Relaxed structures from a DFT study of 2-dimethylaminoethanol adsorbed on hydroxylated α-Al2O3(0001), with 15.3 bridging OH per nm²

They can include metastable forms and reference structures, such as a clean host or a free molecule. Learned potentials proposed many of the starting structures, and made any amorphous part.

The free adsorbate (C4H11NO), relaxed in r2SCAN+rVV10:
17
C4H11NO
C -0.607 -1.386 -0.375
N -0.351 -0.188 0.408
C -1.578 0.291 1.021
C 0.292 0.856 -0.384
C 1.75 0.507 -0.636
O 2.397 0.188 0.581
H 0.323 -1.781 -0.783
H -1.3 -1.195 -1.213
H -1.046 -2.152 0.265
H -1.365 1.158 1.646
H -2.338 0.579 0.274
H -2.003 -0.492 1.651
H -0.234 1.036 -1.339
H 0.253 1.78 0.199
H 2.263 1.365 -1.076
H 1.833 -0.325 -1.35
H 1.711 -0.243 1.113

A slab (Al49C4H32NO85), relaxed in r2SCAN+rVV10 with the first 35 atoms held:
171
Lattice="12.5758 0 0 -6.2879 10.891 0 0 0 28" pbc="T T F"
Al 0.001 0 5
Al 8.085 1.556 5
Al 3.594 3.112 5
Al -0.897 4.668 5
Al 7.187 6.224 5
Al 2.696 7.78 5
Al -1.796 9.335 5
O 11.002 0.59 5.137
O 1.299 1.069 5.137
O 3.871 1.453 5.137
O 6.511 2.146 5.137
O 9.383 2.625 5.137
O -0.621 3.009 5.137
O 2.019 3.702 5.137
O 4.892 4.181 5.137
O 7.464 4.565 5.137
O -2.472 5.258 5.137
O 0.401 5.737 5.137
O 2.972 6.121 5.137
O 5.612 6.814 5.137
O -4.091 7.293 5.137
O -1.519 7.677 5.137
O 1.121 8.369 5.137
O 3.994 8.848 5.137
O 6.565 9.233 5.137
O -3.37 9.925 5.137
O -0.498 10.404 5.137
O 2.074 10.789 5.137
Al 5.391 1.038 6.002
Al 0.899 2.594 6.002
Al 8.984 4.149 6.002
Al 4.492 5.705 6.002
Al 0.001 7.261 6.002
Al -4.49 8.817 6.002
Al 3.594 10.373 6.002
Al 2.696 0.519 6.281
Al 10.78 2.074 6.28
Al 6.289 3.631 6.282
Al 1.798 5.187 6.281
Al -2.695 6.743 6.28
Al 5.39 8.298 6.282
Al 0.899 9.854 6.281
O 4.276 0.066 7.281
O 6.789 0.559 7.279
O 9.598 0.933 7.28
O -0.215 1.62 7.28
O 2.298 2.116 7.28
O 5.107 2.489 7.28
O 7.869 3.177 7.281
O 10.382 3.671 7.275
O 0.616 4.043 7.276
O 3.376 4.732 7.283
O 5.89 5.226 7.278
O 8.699 5.6 7.279
O -1.116 6.29 7.277
O 1.399 6.784 7.276
O 4.207 7.156 7.28
O 6.969 7.845 7.281
O -3.092 8.339 7.278
O -0.284 8.712 7.28
O 2.479 9.401 7.281
O 4.992 9.894 7.279
O -4.774 10.269 7.279
Al -0.896 4.668 8.137
Al 8.086 1.554 8.151
Al 3.596 3.111 8.154
Al 7.185 6.222 8.153
Al 2.696 7.777 8.153
Al -1.796 9.335 8.154
Al -6.286 10.889 8.151
Al 5.388 1.037 8.613
Al 0.9 2.593 8.61
Al 8.979 4.152 8.611
Al 4.487 5.707 8.614
Al -0.002 7.263 8.609
Al -4.493 8.818 8.611
Al 3.591 10.372 8.612
O 8.362 0.122 9.466
O 11.185 0.478 9.469
O 1.113 0.966 9.468
O 3.869 1.677 9.466
O 6.695 2.034 9.469
O 9.197 2.523 9.466
O -0.624 3.226 9.454
O 2.199 3.588 9.479
O 4.705 4.076 9.467
O 7.461 4.787 9.463
O -2.286 5.145 9.465
O 0.217 5.629 9.451
O 2.969 6.344 9.467
O 5.796 6.699 9.47
O 8.296 7.186 9.462
O -1.524 7.898 9.466
O 1.305 8.259 9.467
O 3.808 8.744 9.467
O 6.565 9.458 9.463
O -3.186 9.815 9.466
O -0.684 10.298 9.469
Al 2.698 0.517 10.385
Al 10.778 2.072 10.382
Al 6.29 3.631 10.387
Al 1.793 5.184 10.405
Al -2.704 6.742 10.385
Al 5.394 8.296 10.387
Al 0.901 9.853 10.389
Al 12.555 0.021 10.723
Al 8.062 1.577 10.723
Al 3.572 3.134 10.726
Al -0.906 4.67 10.688
Al 7.172 6.242 10.73
Al 2.676 7.8 10.723
Al -1.819 9.35 10.729
O 6.938 0.444 11.611
H 4.83 0.592 11.648
O 9.605 1.107 11.572
O -0.421 1.548 11.626
O 2.459 1.997 11.627
H 0.33 2.166 11.646
O 5.115 2.656 11.569
O 7.664 3.099 11.629
O -2.03 3.564 11.619
O 0.611 4.238 11.583
O 3.18 4.659 11.63
O 6.045 5.111 11.614
H 3.931 5.276 11.642
O 8.716 5.774 11.57
O -1.279 6.214 11.593
O 1.539 6.677 11.601
H -0.526 6.836 11.595
O 4.216 7.323 11.569
O 6.764 7.768 11.625
O -2.953 8.223 11.592
H 7.522 8.377 11.643
O -0.274 8.875 11.565
O 2.275 9.321 11.631
O 5.143 9.781 11.612
O -4.768 10.441 11.571
O -2.217 10.875 11.631
H 8.412 3.72 11.651
H 3.029 9.935 11.653
H 7.331 0.154 12.438
H 2.899 1.68 12.42
H -1.579 3.253 12.408
H 6.444 4.829 12.441
H 1.882 6.388 12.449
H 5.545 9.489 12.434
H 9.761 1.39 12.472
H 5.289 2.918 12.473
H 0.603 4.587 12.489
H 8.897 5.97 12.498
H 4.386 7.577 12.476
H -2.729 7.997 12.499
H -0.117 9.106 12.48
H -4.606 10.707 12.475
H -1.776 6.117 13.123
H 1.121 2.877 13.865
H 2.478 4.837 14.036
O -2.308 6.265 13.954
H -0.554 2.896 14.408
H -2.218 4.277 14.539
N 0.433 4.758 14.478
C 0.439 3.303 14.602
H 1.781 6.353 14.655
C 1.774 5.265 14.753
C -1.987 5.284 14.918
C -0.543 5.36 15.393
H -0.297 6.419 15.506
H 0.748 2.986 15.613
H 2.11 5.015 15.774
H -2.641 5.458 15.777
H -0.458 4.894 16.392

A slab (Al49C4H32NO85), relaxed in r2SCAN+rVV10 with the first 35 atoms held:
171
Lattice="12.5758 0 0 -6.2879 10.891 0 0 0 28" pbc="T T F"
Al 0.001 0 5
Al 8.085 1.556 5
Al 3.594 3.112 5
Al -0.897 4.668 5
Al 7.187 6.224 5
Al 2.696 7.78 5
Al -1.796 9.335 5
O 11.002 0.59 5.137
O 1.299 1.069 5.137
O 3.871 1.453 5.137
O 6.511 2.146 5.137
O 9.383 2.625 5.137
O -0.621 3.009 5.137
O 2.019 3.702 5.137
O 4.892 4.181 5.137
O 7.464 4.565 5.137
O -2.472 5.258 5.137
O 0.401 5.737 5.137
O 2.972 6.121 5.137
O 5.612 6.814 5.137
O -4.091 7.293 5.137
O -1.519 7.677 5.137
O 1.121 8.369 5.137
O 3.994 8.848 5.137
O 6.565 9.233 5.137
O -3.37 9.925 5.137
O -0.498 10.404 5.137
O 2.074 10.789 5.137
Al 5.391 1.038 6.002
Al 0.899 2.594 6.002
Al 8.984 4.149 6.002
Al 4.492 5.705 6.002
Al 0.001 7.261 6.002
Al -4.49 8.817 6.002
Al 3.594 10.373 6.002
Al 2.696 0.519 6.281
Al 10.78 2.074 6.28
Al 6.289 3.631 6.281
Al 1.798 5.187 6.281
Al -2.695 6.743 6.28
Al 5.39 8.298 6.282
Al 0.899 9.854 6.281
O 4.276 0.065 7.282
O 6.789 0.559 7.28
O 9.598 0.933 7.28
O -0.216 1.621 7.28
O 2.298 2.115 7.278
O 5.106 2.488 7.279
O 7.869 3.176 7.281
O 10.381 3.671 7.275
O 0.616 4.044 7.277
O 3.376 4.733 7.281
O 5.89 5.227 7.278
O 8.699 5.601 7.278
O -1.114 6.29 7.277
O 1.399 6.783 7.279
O 4.208 7.156 7.281
O 6.969 7.845 7.28
O -3.092 8.338 7.279
O -0.283 8.712 7.28
O 2.479 9.401 7.282
O 4.992 9.894 7.279
O -4.775 10.268 7.279
Al -0.897 4.667 8.139
Al 0.001 0 8.152
Al 8.087 1.555 8.153
Al 3.594 3.111 8.152
Al 7.186 6.222 8.152
Al 2.697 7.778 8.153
Al -1.795 9.333 8.152
Al 5.387 1.038 8.612
Al 0.897 2.593 8.612
Al 8.981 4.15 8.611
Al 4.488 5.707 8.614
Al -0.001 7.261 8.61
Al -4.495 8.819 8.61
Al 3.592 10.374 8.613
O 8.362 0.122 9.467
O 11.185 0.478 9.47
O 1.114 0.964 9.466
O 3.869 1.675 9.465
O 6.694 2.033 9.47
O 9.197 2.521 9.469
O -0.627 3.228 9.454
O 2.202 3.589 9.47
O 4.704 4.075 9.464
O 7.462 4.787 9.46
O -2.284 5.151 9.459
O 0.215 5.63 9.462
O 2.969 6.344 9.469
O 5.796 6.7 9.473
O 8.294 7.187 9.461
O -1.52 7.895 9.467
O 1.304 8.257 9.47
O 3.807 8.743 9.468
O 6.565 9.455 9.467
O -3.187 9.813 9.469
O -0.684 10.299 9.468
Al 2.697 0.517 10.389
Al 10.78 2.074 10.4
Al 6.288 3.631 10.382
Al 1.797 5.181 10.402
Al -2.708 6.739 10.383
Al 5.391 8.295 10.388
Al 0.902 9.853 10.387
Al 12.554 0.023 10.721
Al 8.063 1.58 10.726
Al 3.571 3.132 10.722
Al -0.912 4.673 10.691
Al 7.175 6.239 10.727
Al 2.672 7.796 10.725
Al -1.816 9.353 10.723
O 6.941 0.443 11.614
O 9.601 1.105 11.577
O -0.425 1.54 11.627
O 2.449 1.997 11.611
O 5.114 2.655 11.568
O 7.664 3.105 11.631
O -2.047 3.57 11.595
H 8.417 3.722 11.639
O 0.615 4.215 11.562
O 3.174 4.653 11.63
O 6.04 5.109 11.605
O 8.717 5.781 11.569
O -1.296 6.215 11.623
O 1.539 6.67 11.608
H -0.54 6.832 11.609
O 4.214 7.324 11.576
O 6.767 7.766 11.634
O -2.949 8.223 11.59
H 7.522 8.38 11.636
O -0.276 8.876 11.572
O 2.273 9.32 11.631
O 5.141 9.778 11.61
O -4.772 10.438 11.58
O -2.218 10.873 11.633
H 4.822 0.599 11.653
H 0.314 2.17 11.662
H 3.924 5.27 11.653
H 3.027 9.934 11.651
H 7.35 0.154 12.434
H 2.848 1.723 12.44
H 6.448 4.806 12.42
H -2.624 7.925 12.442
H 5.542 9.499 12.436
H 9.781 1.38 12.476
H 5.275 2.925 12.471
H -1.709 3.385 12.477
H 0.699 4.426 12.495
H 8.89 5.981 12.505
H 1.889 6.376 12.452
H 4.359 7.609 12.477
H -0.111 9.152 12.473
H -4.626 10.757 12.47
H -1.212 5.547 13.179
H 6.883 6.453 13.872
O -0.941 5.021 13.971
H -4.259 8.299 14.031
H 7.451 4.821 14.313
N 8.885 6.336 14.467
C 7.501 5.883 14.569
H -2.617 8.14 14.669
C -3.638 7.765 14.752
C -1.357 5.694 15.139
H -1.05 6.748 15.115
H 9.461 4.516 15.283
C -2.851 5.571 15.392
H 7.101 6.011 15.588
H -4 7.99 15.771
H -0.835 5.231 15.981
H -3.071 5.864 16.436

A slab (Al49C4H32NO85), relaxed in r2SCAN+rVV10 with the first 35 atoms held:
171
Lattice="12.5758 0 0 -6.2879 10.891 0 0 0 28" pbc="T T F"
Al 0.001 0 5
Al 8.085 1.556 5
Al 3.594 3.112 5
Al -0.897 4.668 5
Al 7.187 6.224 5
Al 2.696 7.78 5
Al -1.796 9.335 5
O 11.002 0.59 5.137
O 1.299 1.069 5.137
O 3.871 1.453 5.137
O 6.511 2.146 5.137
O 9.383 2.625 5.137
O -0.621 3.009 5.137
O 2.019 3.702 5.137
O 4.892 4.181 5.137
O 7.464 4.565 5.137
O -2.472 5.258 5.137
O 0.401 5.737 5.137
O 2.972 6.121 5.137
O 5.612 6.814 5.137
O -4.091 7.293 5.137
O -1.519 7.677 5.137
O 1.121 8.369 5.137
O 3.994 8.848 5.137
O 6.565 9.233 5.137
O -3.37 9.925 5.137
O -0.498 10.404 5.137
O 2.074 10.789 5.137
Al 5.391 1.038 6.002
Al 0.899 2.594 6.002
Al 8.984 4.149 6.002
Al 4.492 5.705 6.002
Al 0.001 7.261 6.002
Al -4.49 8.817 6.002
Al 3.594 10.373 6.002
Al 2.696 0.519 6.28
Al 10.779 2.075 6.28
Al 6.289 3.631 6.281
Al 1.797 5.187 6.282
Al -2.694 6.742 6.281
Al 5.39 8.298 6.28
Al 0.899 9.854 6.281
O 4.275 0.066 7.282
O 6.788 0.559 7.279
O 9.597 0.932 7.278
O -0.215 1.622 7.278
O 2.298 2.115 7.278
O 5.106 2.489 7.28
O 7.867 3.178 7.281
O 10.382 3.671 7.28
O 0.615 4.044 7.281
O 3.377 4.733 7.281
O 5.891 5.226 7.279
O 8.699 5.601 7.279
O -1.115 6.288 7.282
O 1.399 6.782 7.28
O 4.208 7.155 7.279
O 6.97 7.845 7.279
O -3.092 8.339 7.278
O -0.283 8.712 7.28
O 2.478 9.4 7.281
O 4.991 9.894 7.276
O -4.774 10.268 7.278
Al -0.001 0 8.141
Al 7.188 6.224 8.148
Al 8.086 1.554 8.152
Al 3.595 3.11 8.152
Al -0.897 4.667 8.155
Al 2.697 7.779 8.152
Al -1.794 9.333 8.151
Al 5.388 1.038 8.612
Al 0.896 2.594 8.61
Al 8.98 4.149 8.612
Al 4.489 5.706 8.612
Al -0.002 7.259 8.612
Al -4.494 8.819 8.61
Al 3.592 10.373 8.614
O 8.36 0.119 9.464
O 11.189 0.488 9.46
O 1.115 0.964 9.465
O 3.87 1.676 9.467
O 6.692 2.032 9.472
O 9.19 2.515 9.461
O -0.624 3.227 9.465
O 2.205 3.587 9.468
O 4.706 4.076 9.467
O 7.466 4.79 9.468
O -2.292 5.147 9.471
O 0.211 5.629 9.469
O 2.97 6.342 9.466
O 5.794 6.702 9.467
O 8.3 7.191 9.463
O -1.52 7.898 9.466
O 1.303 8.255 9.469
O 3.805 8.741 9.465
O 6.559 9.454 9.457
O -3.186 9.812 9.47
O -0.683 10.299 9.467
Al 2.7 0.517 10.39
Al 10.769 2.078 10.39
Al 6.29 3.629 10.388
Al 1.797 5.183 10.385
Al -2.693 6.74 10.386
Al 5.386 8.297 10.402
Al 0.901 9.851 10.386
Al 12.564 0.005 10.696
Al 8.063 1.573 10.726
Al 3.573 3.131 10.724
Al -0.924 4.673 10.732
Al 7.16 6.247 10.712
Al 2.67 7.798 10.725
Al -1.816 9.356 10.721
O 6.942 0.441 11.617
O 9.605 1.104 11.573
O -0.401 1.533 11.628
O 2.45 1.996 11.618
H 0.339 2.168 11.644
O 5.114 2.656 11.573
O 7.665 3.099 11.63
O 10.521 3.545 11.581
H 8.428 3.701 11.644
O 0.629 4.197 11.556
O 3.17 4.652 11.631
O 6.041 5.111 11.61
O 8.694 5.798 11.597
O -1.316 6.201 11.637
O 1.545 6.662 11.612
H -0.556 6.809 11.646
O 4.209 7.325 11.576
O 6.757 7.763 11.625
O -2.928 8.22 11.624
O -0.275 8.879 11.57
O 2.272 9.321 11.627
O 5.126 9.795 11.572
H 3.028 9.932 11.642
O -4.767 10.428 11.557
O -2.215 10.877 11.63
H 4.827 0.599 11.651
H 3.923 5.267 11.653
H 7.487 8.403 11.658
H 7.353 0.147 12.434
H 2.86 1.692 12.431
H 6.455 4.83 12.429
H 8.769 6.243 12.442
H 1.946 6.374 12.435
H -2.486 7.934 12.428
H 9.773 1.308 12.496
H 5.274 2.932 12.474
H -1.86 3.298 12.503
H 0.805 4.429 12.466
H 4.39 7.589 12.478
H -0.106 9.149 12.472
H 5.353 9.656 12.495
H -4.629 10.639 12.48
H 11.809 0.939 13.158
H 9.366 4.736 13.812
H -0.89 5.028 13.895
O 11.6 0.408 13.967
H 8.607 3.242 14.358
N -1.875 3.271 14.455
H 0.171 3.751 14.532
C 9.413 3.948 14.564
C -0.799 4.238 14.645
H 0.282 1.673 15.028
C 11.884 1.172 15.117
H 9.836 1.642 15.411
C 10.788 2.179 15.425
H 9.262 4.39 15.563
H -0.837 4.697 15.648
H 11.957 0.481 15.961
H 10.928 2.581 16.447

A slab (Al49C4H32NO85), relaxed in r2SCAN+rVV10 with the first 35 atoms held:
171
Lattice="12.5758 0 0 -6.2879 10.891 0 0 0 28" pbc="T T F"
Al 0.001 0 5
Al 8.085 1.556 5
Al 3.594 3.112 5
Al -0.897 4.668 5
Al 7.187 6.224 5
Al 2.696 7.78 5
Al -1.796 9.335 5
O 11.002 0.59 5.137
O 1.299 1.069 5.137
O 3.871 1.453 5.137
O 6.511 2.146 5.137
O 9.383 2.625 5.137
O -0.621 3.009 5.137
O 2.019 3.702 5.137
O 4.892 4.181 5.137
O 7.464 4.565 5.137
O -2.472 5.258 5.137
O 0.401 5.737 5.137
O 2.972 6.121 5.137
O 5.612 6.814 5.137
O -4.091 7.293 5.137
O -1.519 7.677 5.137
O 1.121 8.369 5.137
O 3.994 8.848 5.137
O 6.565 9.233 5.137
O -3.37 9.925 5.137
O -0.498 10.404 5.137
O 2.074 10.789 5.137
Al 5.391 1.038 6.002
Al 0.899 2.594 6.002
Al 8.984 4.149 6.002
Al 4.492 5.705 6.002
Al 0.001 7.261 6.002
Al -4.49 8.817 6.002
Al 3.594 10.373 6.002
Al 2.695 0.519 6.28
Al 10.78 2.075 6.281
Al 6.289 3.631 6.282
Al 1.797 5.187 6.281
Al -2.694 6.742 6.28
Al 5.391 8.298 6.282
Al 0.899 9.854 6.28
O 4.276 0.066 7.277
O 6.789 0.559 7.278
O 9.598 0.932 7.28
O -0.217 1.622 7.28
O 2.297 2.116 7.279
O 5.107 2.489 7.279
O 7.869 3.177 7.282
O 10.382 3.67 7.279
O 0.615 4.045 7.279
O 3.377 4.732 7.282
O 5.891 5.226 7.28
O 8.699 5.6 7.279
O -1.114 6.288 7.279
O 1.399 6.783 7.279
O 4.208 7.156 7.28
O 6.97 7.844 7.282
O -3.093 8.338 7.275
O -0.283 8.712 7.277
O 2.478 9.4 7.282
O 4.992 9.894 7.279
O -4.776 10.267 7.277
Al -1.796 9.334 8.139
Al 8.087 1.554 8.153
Al 3.595 3.111 8.154
Al -0.897 4.667 8.15
Al 7.189 6.222 8.153
Al 2.697 7.777 8.152
Al -6.287 10.89 8.151
Al 5.389 1.037 8.609
Al 0.896 2.595 8.61
Al 8.981 4.15 8.613
Al 4.489 5.704 8.613
Al -0.002 7.261 8.612
Al -4.493 8.816 8.612
Al 3.59 10.373 8.613
O 8.36 0.119 9.468
O 11.184 0.475 9.47
O 1.107 0.961 9.458
O 3.869 1.673 9.461
O 6.695 2.031 9.469
O 9.197 2.519 9.467
O -0.619 3.234 9.467
O 2.2 3.591 9.471
O 4.703 4.074 9.469
O 7.462 4.787 9.466
O -2.289 5.146 9.469
O 0.216 5.633 9.466
O 2.972 6.343 9.467
O 5.795 6.7 9.47
O 8.298 7.186 9.467
O -1.527 7.897 9.454
O 1.304 8.256 9.471
O 3.808 8.743 9.467
O 6.566 9.455 9.467
O -3.186 9.82 9.459
O -0.681 10.297 9.461
Al 2.686 0.522 10.379
Al 10.781 2.073 10.387
Al 6.289 3.627 10.386
Al 1.799 5.184 10.389
Al -2.696 6.741 10.402
Al 5.392 8.296 10.388
Al 0.9 9.85 10.399
Al 12.556 0.018 10.724
Al 8.063 1.573 10.725
Al 3.568 3.12 10.729
Al -0.922 4.691 10.718
Al 7.163 6.243 10.726
Al 2.674 7.8 10.723
Al -1.811 9.34 10.691
O 6.936 0.443 11.616
H 4.837 0.619 11.611
O 9.606 1.099 11.571
O -0.42 1.544 11.624
O 2.44 1.988 11.584
H 0.339 2.152 11.632
O 5.118 2.645 11.561
O 7.662 3.096 11.631
O -2.045 3.555 11.608
O 0.613 4.227 11.594
O 3.174 4.646 11.637
O 6.038 5.107 11.613
O 8.702 5.77 11.577
O -1.325 6.207 11.626
O 1.558 6.664 11.617
O 4.216 7.323 11.571
O 6.765 7.766 11.63
O -2.952 8.239 11.586
H 7.523 8.375 11.649
O -0.282 8.879 11.561
O 2.276 9.321 11.63
O 5.148 9.777 11.618
O -4.763 10.445 11.582
O -2.195 10.879 11.61
H 8.416 3.71 11.652
H 3.931 5.257 11.651
H -0.591 6.843 11.662
H 3.029 9.936 11.651
H 7.323 0.138 12.44
H -1.643 3.273 12.433
H 6.442 4.819 12.435
H 1.976 6.389 12.437
H 5.563 9.479 12.431
H 9.767 1.366 12.475
H 2.686 1.699 12.478
H 5.281 2.897 12.469
H 0.721 4.617 12.462
H 8.881 6.04 12.478
H 4.38 7.595 12.473
H -2.658 8.072 12.486
H -0.202 9.097 12.492
H -4.596 10.74 12.48
H -2.255 10.274 13.18
H 1.004 2.662 13.852
H 3.261 3.388 13.897
O -2.155 9.717 13.993
H 0.558 1.044 14.385
N 2.615 1.471 14.452
C 1.222 1.886 14.587
H 4.527 2.338 14.558
C 3.481 2.63 14.653
H 5.055 0.365 15.038
C -2.074 10.552 15.126
C 2.92 0.406 15.411
H -4.182 10.568 15.374
H 1.006 2.275 15.597
H 3.339 3.072 15.654
H -1.858 9.909 15.983
H 2.952 0.817 16.438

A slab (Al49C4H32NO85), relaxed in r2SCAN+rVV10 with the first 35 atoms held:
171
Lattice="12.5758 0 0 -6.2879 10.891 0 0 0 28" pbc="T T F"
Al 0.001 0 5
Al 8.085 1.556 5
Al 3.594 3.112 5
Al -0.897 4.668 5
Al 7.187 6.224 5
Al 2.696 7.78 5
Al -1.796 9.335 5
O 11.002 0.59 5.137
O 1.299 1.069 5.137
O 3.871 1.453 5.137
O 6.511 2.146 5.137
O 9.383 2.625 5.137
O -0.621 3.009 5.137
O 2.019 3.702 5.137
O 4.892 4.181 5.137
O 7.464 4.565 5.137
O -2.472 5.258 5.137
O 0.401 5.737 5.137
O 2.972 6.121 5.137
O 5.612 6.814 5.137
O -4.091 7.293 5.137
O -1.519 7.677 5.137
O 1.121 8.369 5.137
O 3.994 8.848 5.137
O 6.565 9.233 5.137
O -3.37 9.925 5.137
O -0.498 10.404 5.137
O 2.074 10.789 5.137
Al 5.391 1.038 6.002
Al 0.899 2.594 6.002
Al 8.984 4.149 6.002
Al 4.492 5.705 6.002
Al 0.001 7.261 6.002
Al -4.49 8.817 6.002
Al 3.594 10.373 6.002
Al 2.695 0.519 6.28
Al 10.78 2.075 6.281
Al 6.289 3.631 6.281
Al 1.797 5.187 6.281
Al -2.694 6.742 6.281
Al 5.39 8.298 6.282
Al 0.899 9.854 6.28
O 4.276 0.066 7.281
O 6.789 0.559 7.279
O 9.598 0.934 7.28
O -0.216 1.62 7.282
O 2.298 2.114 7.277
O 5.107 2.489 7.279
O 7.869 3.177 7.282
O 10.382 3.671 7.279
O 0.614 4.043 7.277
O 3.377 4.733 7.279
O 5.891 5.227 7.278
O 8.7 5.6 7.28
O -1.116 6.289 7.28
O 1.399 6.783 7.278
O 4.208 7.156 7.279
O 6.97 7.844 7.281
O -3.092 8.338 7.279
O -0.284 8.713 7.278
O 2.479 9.402 7.279
O 4.992 9.895 7.279
O -4.774 10.268 7.279
Al 8.087 1.555 8.15
Al 3.593 3.111 8.148
Al -1.794 9.334 8.149
Al -0.896 4.667 8.153
Al 7.187 6.222 8.152
Al 2.695 7.78 8.154
Al -6.286 10.888 8.152
Al 5.388 1.039 8.61
Al 0.896 2.594 8.611
Al 8.982 4.151 8.612
Al 4.487 5.708 8.611
Al 0 7.26 8.612
Al -4.496 8.818 8.612
Al 3.592 10.372 8.611
O 8.363 0.122 9.468
O 11.184 0.478 9.471
O 1.112 0.964 9.467
O 3.87 1.677 9.463
O 6.695 2.034 9.469
O 9.198 2.522 9.469
O -0.622 3.229 9.467
O 2.203 3.588 9.464
O 4.708 4.076 9.462
O 7.463 4.789 9.465
O -2.29 5.143 9.473
O 0.208 5.624 9.457
O 2.967 6.344 9.461
O 5.795 6.699 9.471
O 8.299 7.188 9.467
O -1.518 7.901 9.466
O 1.304 8.264 9.463
O 3.802 8.743 9.463
O 6.563 9.454 9.464
O -3.187 9.813 9.469
O -0.684 10.302 9.466
Al 2.695 0.52 10.385
Al 10.783 2.072 10.386
Al 6.289 3.631 10.383
Al 1.792 5.185 10.389
Al -2.692 6.739 10.384
Al 5.381 8.291 10.393
Al 0.9 9.85 10.382
Al 12.554 0.015 10.724
Al 8.063 1.577 10.719
Al 3.572 3.136 10.716
Al -0.913 4.686 10.728
Al 7.163 6.248 10.724
Al 2.678 7.787 10.731
Al -1.821 9.357 10.717
O 6.944 0.443 11.616
H 4.819 0.607 11.646
O 9.601 1.105 11.582
O -0.42 1.538 11.633
O 2.449 2.003 11.609
H 0.333 2.155 11.65
O 5.113 2.656 11.567
O 7.665 3.098 11.631
O -2.035 3.552 11.621
H 8.417 3.714 11.647
O 0.626 4.216 11.578
O 3.179 4.662 11.609
O 6.048 5.109 11.62
H 3.916 5.296 11.605
O 8.706 5.768 11.572
O -1.317 6.214 11.628
O 1.51 6.675 11.554
H -0.556 6.821 11.627
O 4.214 7.337 11.581
O 6.768 7.769 11.632
O -2.938 8.221 11.614
H 7.519 8.386 11.644
O -0.283 8.894 11.585
O 2.275 9.32 11.635
O 5.135 9.778 11.597
H 3.038 9.924 11.63
O -4.766 10.435 11.57
O -2.219 10.879 11.63
H 7.374 0.152 12.424
H 2.849 1.72 12.434
H -1.605 3.262 12.429
H 6.477 4.806 12.423
H -2.511 7.923 12.421
H 5.489 9.443 12.423
H 9.751 1.435 12.467
H 5.273 2.936 12.467
H 0.836 4.462 12.482
H 8.867 6.054 12.47
H 1.623 6.414 12.473
H 4.353 7.644 12.493
H -0.16 9.245 12.466
H -4.601 10.706 12.472
H 3.545 5.78 13.668
H 2.283 8.042 13.931
H 3.469 10.077 13.958
O 1.625 5.631 14.253
N 4.282 8.208 14.412
H 5.173 10.11 14.431
C 2.953 6.098 14.526
C 4.207 9.646 14.636
C 2.973 7.615 14.667
H 1.026 5.998 14.911
H 5.45 6.557 14.969
H 6.283 8.106 14.98
C 5.339 7.613 15.215
H 3.339 5.604 15.424
H 2.608 7.896 15.676
H 3.927 9.882 15.677
H 5.15 7.71 16.298
